Relaxed structures: In0.125Al0.875N/GaN on Al0.0625Ga0.9375N(0001)

Each layer is strained to the substrate's lattice, and an alloy is one quasirandom cell.

A superlattice of the two layers (Al20Ga24In4N48), relaxed in r2SCAN:
96
Lattice="6.354 0 0 -3.177 5.5027 0 0 0 30.7073" pbc="T T T"
N 1.726 0.862 0.587
N 4.628 0.862 0.587
N 0 3.831 0.631
N 3.177 3.669 0.663
In 0 1.828 1.243
Al -1.6 4.616 1.22
Al 1.6 4.616 1.22
Al 3.177 1.833 1.253
N -1.717 4.68 3.107
N 1.717 4.68 3.107
N 3.177 1.84 3.193
N 0 1.704 3.35
Al 1.595 0.911 3.832
Al 4.759 0.911 3.832
In 0 3.722 3.836
Al 3.177 3.694 3.765
N 1.6 0.902 5.736
N 4.754 0.902 5.736
N 3.177 3.674 5.683
N 0 3.67 5.949
Al 0 1.808 6.348
Al 3.177 1.841 6.297
Al -1.611 4.587 6.357
Al 1.611 4.587 6.357
N 3.177 1.85 8.179
N -1.614 4.586 8.228
N 1.614 4.586 8.228
N 0 1.82 8.251
Al 1.614 0.912 8.779
Al 4.74 0.912 8.779
Al 0 3.691 8.765
Al 3.177 3.66 8.817
N 1.727 0.855 10.641
N 4.627 0.855 10.641
N 3.177 3.655 10.713
N 0 3.817 10.659
In 0 1.822 11.303
Al 3.177 1.823 11.316
Al -1.595 4.604 11.273
Al 1.595 4.604 11.273
N -1.713 4.665 13.163
N 1.713 4.665 13.163
N 3.177 1.829 13.25
N 0 1.693 13.407
Al 3.177 3.681 13.816
Al 1.598 0.898 13.882
Al 4.756 0.898 13.882
In 0 3.71 13.907
N 3.177 3.659 15.742
N 1.603 0.889 15.783
N 4.751 0.888 15.783
N 0 3.656 16.01
Ga 3.177 1.826 16.433
Ga 0 1.785 16.456
Ga -1.615 4.577 16.488
Ga 1.615 4.577 16.488
N 0 1.806 18.415
N 3.177 1.827 18.397
N -1.604 4.578 18.434
N 1.604 4.578 18.434
Ga 0 3.652 19.019
Ga 1.591 0.909 19.051
Ga 4.763 0.909 19.051
Ga 3.177 3.652 19.065
N 1.591 0.913 21.002
N 4.763 0.913 21.002
N 0 3.661 20.984
N 3.177 3.659 21.012
Ga 0 1.831 21.625
Ga 3.177 1.826 21.637
Ga -1.583 4.579 21.625
Ga 1.583 4.579 21.625
N 0 1.835 23.579
N 3.177 1.832 23.587
N -1.585 4.587 23.579
N 1.585 4.587 23.579
Ga 1.586 0.917 24.211
Ga 4.768 0.917 24.211
Ga 0 3.668 24.212
Ga 3.177 3.671 24.199
N 3.177 3.677 26.149
N 1.584 0.923 26.166
N 4.77 0.923 26.166
N 0 3.672 26.167
Ga 0 1.843 26.809
Ga 3.177 1.847 26.775
Ga -1.593 4.588 26.788
Ga 1.593 4.589 26.788
N 3.177 1.856 28.718
N -1.596 4.589 28.738
N 1.596 4.589 28.738
N 0 1.848 28.78
Ga 1.613 0.921 29.36
Ga 4.741 0.921 29.36
Ga 0 3.703 29.382
Ga 3.177 3.672 29.393

A superlattice of the two layers (Al21Ga24In3N48), relaxed in r2SCAN:
96
Lattice="6.354 0 0 -3.177 5.5027 0 0 0 30.7073" pbc="T T T"
N 0 1.688 0.633
N -1.717 4.665 0.634
N 1.717 4.665 0.634
N 3.177 1.837 0.714
Al 1.576 0.915 1.277
Al 4.777 0.915 1.277
In 0 3.671 1.285
Al 3.177 3.686 1.27
N 1.581 0.921 3.193
N 4.773 0.921 3.193
N 3.177 3.68 3.178
N 0 3.672 3.41
Al 0 1.821 3.844
Al 3.177 1.845 3.762
Al -1.61 4.598 3.823
Al 1.61 4.598 3.823
N 0 1.829 5.743
N 3.177 1.851 5.653
N -1.611 4.596 5.703
N 1.61 4.596 5.703
Al 1.616 0.918 6.265
Al 4.738 0.918 6.265
Al 0 3.701 6.253
Al 3.177 3.667 6.29
N 1.727 0.862 8.131
N 4.627 0.862 8.131
N 3.177 3.662 8.195
N 0 3.824 8.151
In 0 1.827 8.798
Al 3.177 1.83 8.811
Al -1.597 4.611 8.765
Al 1.597 4.611 8.765
N -1.717 4.673 10.659
N 1.717 4.673 10.659
N 3.177 1.836 10.753
N 0 1.698 10.907
Al 3.177 3.689 11.329
Al 1.597 0.904 11.391
Al 4.757 0.904 11.391
In 0 3.72 11.393
N 1.602 0.893 13.3
N 4.752 0.893 13.3
N 3.177 3.666 13.263
N 0 3.664 13.506
Al 0 1.8 13.9
Al 3.177 1.827 13.875
Al -1.605 4.582 13.93
Al 1.605 4.582 13.93
N 0 1.807 15.794
N 3.177 1.828 15.775
N -1.604 4.58 15.812
N 1.604 4.58 15.812
Ga 1.591 0.91 16.447
Ga 4.763 0.91 16.447
Ga 0 3.654 16.416
Ga 3.177 3.653 16.458
N 1.592 0.911 18.402
N 4.763 0.911 18.402
N 0 3.658 18.385
N 3.177 3.656 18.409
Ga 0 1.828 19.029
Ga 3.177 1.825 19.044
Ga -1.585 4.576 19.028
Ga 1.585 4.576 19.028
N 0 1.828 20.989
N 3.177 1.827 21
N -1.587 4.578 20.989
N 1.587 4.578 20.989
Ga 1.586 0.909 21.626
Ga 4.768 0.909 21.626
Ga 0 3.661 21.626
Ga 3.177 3.665 21.625
N 1.586 0.912 23.586
N 4.768 0.912 23.586
N 0 3.665 23.585
N 3.177 3.668 23.585
Ga 0 1.833 24.223
Ga 3.177 1.832 24.209
Ga -1.587 4.582 24.223
Ga 1.587 4.582 24.223
N 0 1.837 26.183
N 3.177 1.835 26.163
N -1.586 4.584 26.183
N 1.586 4.584 26.183
Ga 1.594 0.921 26.804
Ga 4.76 0.921 26.804
Ga 0 3.668 26.83
Ga 3.177 3.663 26.806
N 1.599 0.926 28.757
N 4.755 0.926 28.757
N 0 3.671 28.805
N 3.177 3.66 28.759
Ga 0 1.813 29.396
Ga 3.177 1.837 29.429
Ga -1.608 4.601 29.397
Ga 1.608 4.601 29.397
